Relaxed crystal structures

BaGdTe2 (P63/mmc), relaxed in r2SCAN:
{"group": "P6_3/mmc", "cell": {"a": 4.507, "c": 16.413}, "sites": [["Ba", "2a", 0, 0, 0], ["Gd", "2d", "1/3", "2/3", 0.75], ["Te", "4f", "1/3", "2/3", 0.1361]]}

Ba4Gd3Y5O15 (Pm), relaxed in r2SCAN:
{"group": "Pm", "cell": {"a": 10.447, "b": 3.489, "c": 12.206, "beta": 89.87}, "sites": [["Ba", "1a", 0.752, 0, 0.65], ["Ba", "1b", 0.2538, 0.5, 0.3464], ["Ba", "1a", 0.2554, 0, 0.8573], ["Ba", "1b", 0.7459, 0.5, 0.1488], ["Gd", "1a", 0.9211, 0, 0.3902], ["Gd", "1b", 0.0812, 0.5, 0.6225], ["Gd", "1a", 0.4248, 0, 0.1103], ["Y", "1b", 0.5791, 0.5, 0.8894], ["Y", "1a", 0.4238, 0, 0.6121], ["Y", "1b", 0.5748, 0.5, 0.3923], ["Y", "1a", 0.9234, 0, 0.8925], ["Y", "1b", 0.0724, 0.5, 0.1111], ["O", "1a", 0.2072, 0, 0.1538], ["O", "1b", 0.7911, 0.5, 0.8409], ["O", "1a", 0.7099, 0, 0.3435], ["O", "1b", 0.2929, 0.5, 0.6715], ["O", "1b", 0.8899, 0.5, 0.5216], ["O", "1a", 0.6199, 0, 0.0169], ["O", "1b", 0.3878, 0.5, 0.9813], ["O", "1a", 0.5212, 0, 0.7834], ["O", "1b", 0.488, 0.5, 0.2188], ["O", "1a", 0.0146, 0, 0.7221], ["O", "1b", 0.9847, 0.5, 0.2833], ["O", "1a", 0.4333, 0, 0.4265], ["O", "1b", 0.5697, 0.5, 0.5758], ["O", "1a", 0.9273, 0, 0.0762], ["O", "1b", 0.0683, 0.5, 0.927]]}

Ba4CaGd3Y4O15 (Pm), relaxed in r2SCAN:
{"group": "Pm", "cell": {"a": 10.437, "b": 3.49, "c": 12.257, "beta": 89.57}, "sites": [["Ba", "1a", 0.752, 0, 0.65], ["Ba", "1b", 0.2636, 0.5, 0.3443], ["Ba", "1a", 0.2694, 0, 0.8503], ["Ba", "1b", 0.7524, 0.5, 0.1489], ["Gd", "1a", 0.923, 0, 0.388], ["Gd", "1b", 0.0845, 0.5, 0.6291], ["Gd", "1a", 0.4329, 0, 0.1083], ["Y", "1b", 0.5897, 0.5, 0.8909], ["Ca", "1a", 0.4354, 0, 0.6133], ["Y", "1b", 0.5778, 0.5, 0.3931], ["Y", "1a", 0.9326, 0, 0.8953], ["Y", "1b", 0.0828, 0.5, 0.111], ["O", "1a", 0.2168, 0, 0.1618], ["O", "1b", 0.8026, 0.5, 0.8447], ["O", "1a", 0.7175, 0, 0.3408], ["O", "1b", 0.2883, 0.5, 0.6701], ["O", "1b", 0.9066, 0.5, 0.5168], ["O", "1a", 0.6309, 0, 0.0209], ["O", "1b", 0.3959, 0.5, 0.9813], ["O", "1a", 0.5352, 0, 0.789], ["O", "1b", 0.4915, 0.5, 0.2173], ["O", "1a", 0.0213, 0, 0.7229], ["O", "1b", 0.9968, 0.5, 0.2855], ["O", "1a", 0.4323, 0, 0.4191], ["O", "1b", 0.5915, 0.5, 0.5698], ["O", "1a", 0.939, 0, 0.0787], ["O", "1b", 0.0784, 0.5, 0.9276]]}

Ba7Gd6NiTe12 (R-3), relaxed in r2SCAN:
{"group": "R-3", "cell": {"a": 17.116, "c": 11.696}, "sites": [["Ni", "3a", 0, 0, 0], ["Ba", "3b", 0, 0, 0.5], ["Ba", "18f", 0.2352, 0.9322, 0.5003], ["Gd", "18f", 0.1463, 0.0405, 0.1307], ["Te", "18f", 0.2165, 0.9196, -0.0044], ["Te", "18f", 0.1209, 0.1721, 0.3134]]}

Ba7Gd3Y3PtTe12 (R3), relaxed in r2SCAN:
{"group": "R3", "cell": {"a": 17.082, "c": 11.696}, "sites": [["Pt", "3a", 0, 0, 0.0013], ["Ba", "3a", 0, 0, 0.5005], ["Ba", "9b", 0.2348, 0.9327, 0.4999], ["Ba", "9b", 0.7653, 0.0679, 0.5], ["Gd", "9b", 0.1514, 0.0417, 0.1354], ["Y", "9b", 0.8513, 0.9591, 0.8674], ["Te", "9b", 0.217, 0.9169, 0.991], ["Te", "9b", 0.7828, 0.0807, 0.0042], ["Te", "9b", 0.1213, 0.1727, 0.3144], ["Te", "9b", 0.8793, 0.8283, 0.688]]}

Ba3Sr4Gd3Y3PtTe12 (R3), relaxed in r2SCAN:
{"group": "R3", "cell": {"a": 16.759, "c": 11.447}, "sites": [["Pt", "3a", 0, 0, 0.0014], ["Sr", "3a", 0, 0, 0.4962], ["Ba", "9b", 0.2325, 0.9294, 0.5004], ["Sr", "9b", 0.7654, 0.0698, 0.5031], ["Gd", "9b", 0.1542, 0.0419, 0.139], ["Y", "9b", 0.8478, 0.9584, 0.8643], ["Te", "9b", 0.2172, 0.9121, 0.9926], ["Te", "9b", 0.7742, 0.079, 0.01], ["Te", "9b", 0.1267, 0.1735, 0.3205], ["Te", "9b", 0.8831, 0.8294, 0.679]]}

NaBa3Sr6Gd3PtTe12 (P1), relaxed in r2SCAN:
{"group": "P1", "cell": {"a": 10.498, "b": 10.502, "c": 18.34, "alpha": 93.75, "beta": 93.9, "gamma": 107.08}, "sites": [["Na", "1a", 0, 0, 0], ["Na", "1a", 0.4998, 0.4987, 0.5001], ["Ba", "1a", 0.155, 0.6896, 0.4638], ["Ba", "1a", 0.3795, 0.2237, 0.1538], ["Ba", "1a", 0.4596, 0.0792, 0.3867], ["Ba", "1a", 0.6584, 0.1872, 0.9632], ["Ba", "1a", 0.878, 0.7272, 0.6529], ["Ba", "1a", 0.9631, 0.5817, 0.8878], ["Sr", "1a", 0.0444, 0.4196, 0.1155], ["Sr", "1a", 0.117, 0.2779, 0.3478], ["Sr", "1a", 0.2663, 0.9784, 0.805], ["Sr", "1a", 0.3076, 0.3773, 0.9159], ["Sr", "1a", 0.3427, 0.8053, 0.0354], ["Sr", "1a", 0.4431, 0.6587, 0.2699], ["Sr", "1a", 0.5415, 0.9195, 0.6142], ["Sr", "1a", 0.6183, 0.7753, 0.8478], ["Sr", "1a", 0.7658, 0.4739, 0.3046], ["Sr", "1a", 0.8031, 0.8794, 0.4155], ["Sr", "1a", 0.8383, 0.3067, 0.5353], ["Sr", "1a", 0.9368, 0.1581, 0.7686], ["Gd", "1a", 0.0199, 0.8336, 0.2343], ["Gd", "1a", 0.1981, 0.1276, 0.5912], ["Gd", "1a", 0.2302, 0.486, 0.7009], ["Gd", "1a", 0.5505, 0.3404, 0.7329], ["Gd", "1a", 0.7015, 0.6244, 0.091], ["Gd", "1a", 0.7328, 0.014, 0.1956], ["Pt", "1a", 0.2671, 0.2585, 0.7359], ["Pt", "1a", 0.7569, 0.7628, 0.2339], ["Te", "1a", 0.0117, 0.714, 0.0708], ["Te", "1a", 0.0397, 0.1191, 0.1782], ["Te", "1a", 0.0996, 0.5732, 0.2823], ["Te", "1a", 0.1242, 0.9836, 0.4004], ["Te", "1a", 0.1724, 0.3908, 0.5301], ["Te", "1a", 0.2176, 0.8468, 0.6362], ["Te", "1a", 0.2919, 0.6725, 0.8549], ["Te", "1a", 0.3187, 0.0873, 0.977], ["Te", "1a", 0.3828, 0.5265, 0.0927], ["Te", "1a", 0.42, 0.9348, 0.2082], ["Te", "1a", 0.4393, 0.3743, 0.3294], ["Te", "1a", 0.4884, 0.7838, 0.4445], ["Te", "1a", 0.5113, 0.214, 0.5688], ["Te", "1a", 0.5362, 0.6163, 0.6786], ["Te", "1a", 0.5973, 0.0702, 0.7818], ["Te", "1a", 0.6301, 0.4842, 0.903], ["Te", "1a", 0.6744, 0.8886, 0.0277], ["Te", "1a", 0.7204, 0.3312, 0.137], ["Te", "1a", 0.7913, 0.1763, 0.3563], ["Te", "1a", 0.8169, 0.5893, 0.4768], ["Te", "1a", 0.8756, 0.0266, 0.5908], ["Te", "1a", 0.9057, 0.4341, 0.7094], ["Te", "1a", 0.9411, 0.8761, 0.8292], ["Te", "1a", 0.9924, 0.2862, 0.9448]]}

Ba3Sr4La3Gd3NiTe12 (P1), relaxed in r2SCAN:
{"group": "P1", "cell": {"a": 10.462, "b": 10.467, "c": 10.479, "alpha": 107.29, "beta": 107.42, "gamma": 107.29}, "sites": [["Ba", "1a", 0, 0, 0], ["Ba", "1a", 0.158, 0.382, 0.4642], ["Ba", "1a", 0.5375, 0.845, 0.621], ["Sr", "1a", 0.2382, 0.0827, 0.7014], ["Sr", "1a", 0.2977, 0.7679, 0.9246], ["Sr", "1a", 0.4616, 0.1457, 0.3879], ["Sr", "1a", 0.9242, 0.3071, 0.7635], ["La", "1a", 0.0401, 0.6753, 0.2218], ["La", "1a", 0.7583, 0.8843, 0.295], ["La", "1a", 0.8241, 0.6013, 0.4809], ["Gd", "1a", 0.4346, 0.4751, 0.1647], ["Gd", "1a", 0.6386, 0.5482, 0.9233], ["Gd", "1a", 0.702, 0.2812, 0.0957], ["Ni", "1a", 0.7293, 0.5723, 0.1973], ["Te", "1a", 0.0376, 0.3525, 0.1103], ["Te", "1a", 0.1141, 0.0253, 0.352], ["Te", "1a", 0.1798, 0.7328, 0.5766], ["Te", "1a", 0.2869, 0.4308, 0.8309], ["Te", "1a", 0.3664, 0.1293, 0.0484], ["Te", "1a", 0.4075, 0.7888, 0.2604], ["Te", "1a", 0.507, 0.4914, 0.4921], ["Te", "1a", 0.5864, 0.2126, 0.7512], ["Te", "1a", 0.6461, 0.8783, 0.9725], ["Te", "1a", 0.7966, 0.2528, 0.4063], ["Te", "1a", 0.8883, 0.9588, 0.6434], ["Te", "1a", 0.9405, 0.6397, 0.873]]}

Ba3Sr4Gd3Lu3NiTe12 (R3), relaxed in r2SCAN:
{"group": "R3", "cell": {"a": 16.75, "c": 11.402}, "sites": [["Ni", "3a", 0, 0, 0.0056], ["Sr", "3a", 0, 0, 0.4977], ["Ba", "9b", 0.2334, 0.9313, 0.5004], ["Sr", "9b", 0.7636, 0.0691, 0.5018], ["Gd", "9b", 0.1501, 0.0412, 0.135], ["Lu", "9b", 0.8591, 0.961, 0.8734], ["Te", "9b", 0.2139, 0.9123, 0.9905], ["Te", "9b", 0.7781, 0.0735, -0.0002], ["Te", "9b", 0.1263, 0.1732, 0.3203], ["Te", "9b", 0.8853, 0.8305, 0.6827]]}

Ba3Ca4Gd3Lu3NiTe12 (R3), relaxed in r2SCAN:
{"group": "R3", "cell": {"a": 16.457, "c": 11.192}, "sites": [["Ni", "3a", 0, 0, 0.0056], ["Ca", "3a", 0, 0, 0.4942], ["Ba", "9b", 0.2319, 0.9279, 0.5018], ["Ca", "9b", 0.7634, 0.0704, 0.504], ["Gd", "9b", 0.1524, 0.0414, 0.1383], ["Lu", "9b", 0.8563, 0.9604, 0.8706], ["Te", "9b", 0.2136, 0.9078, 0.9934], ["Te", "9b", 0.7698, 0.0715, 0.0061], ["Te", "9b", 0.1303, 0.174, 0.3252], ["Te", "9b", 0.8892, 0.8312, 0.6738]]}

BaGdYSiTe2 (P3m1), relaxed in r2SCAN:
{"group": "P3m1", "cell": {"a": 4.434, "c": 11.41}, "sites": [["Si", "1a", 0, 0, 0], ["Gd", "1c", "2/3", "1/3", 0.133], ["Te", "1b", "1/3", "2/3", 0.3036], ["Ba", "1a", 0, 0, 0.5016], ["Te", "1c", "2/3", "1/3", 0.7007], ["Y", "1b", "1/3", "2/3", 0.8681]]}

Sr2Gd2Lu2NiTe5 (Cm), relaxed in r2SCAN:
{"group": "Cm", "cell": {"a": 19.692, "b": 4.353, "c": 8.989, "beta": 103.11}, "sites": [["Ni", "2a", 0, 0, 0], ["Gd", "2a", 0.4966, 0, 0.206], ["Lu", "2a", 0.5012, 0, 0.7985], ["Gd", "2a", 0.1353, 0, 0.0655], ["Lu", "2a", 0.8676, 0, 0.9289], ["Te", "2a", -0.0011, 0, 0.5096], ["Te", "2a", 0.6633, 0, 0.3217], ["Te", "2a", 0.6675, 0, 0.8482], ["Te", "2a", 0.3377, 0, 0.6815], ["Te", "2a", 0.3273, 0, 0.1345], ["Sr", "2a", 0.1642, 0, 0.5876], ["Sr", "2a", 0.8347, 0, 0.406]]}

K2BaGd2O5 (R3m), relaxed in r2SCAN:
{"group": "R3m", "cell": {"a": 3.585, "c": 47.473}, "sites": [["Ba", "3a", 0, 0, 0], ["Gd", "3a", 0, 0, 0.405], ["Gd", "3a", 0, 0, 0.2011], ["K", "3a", 0, 0, 0.8038], ["K", "3a", 0, 0, 0.5999], ["O", "3a", 0, 0, 0.7134], ["O", "3a", 0, 0, 0.0949], ["O", "3a", 0, 0, 0.5094], ["O", "3a", 0, 0, 0.8911], ["O", "3a", 0, 0, 0.3054]]}
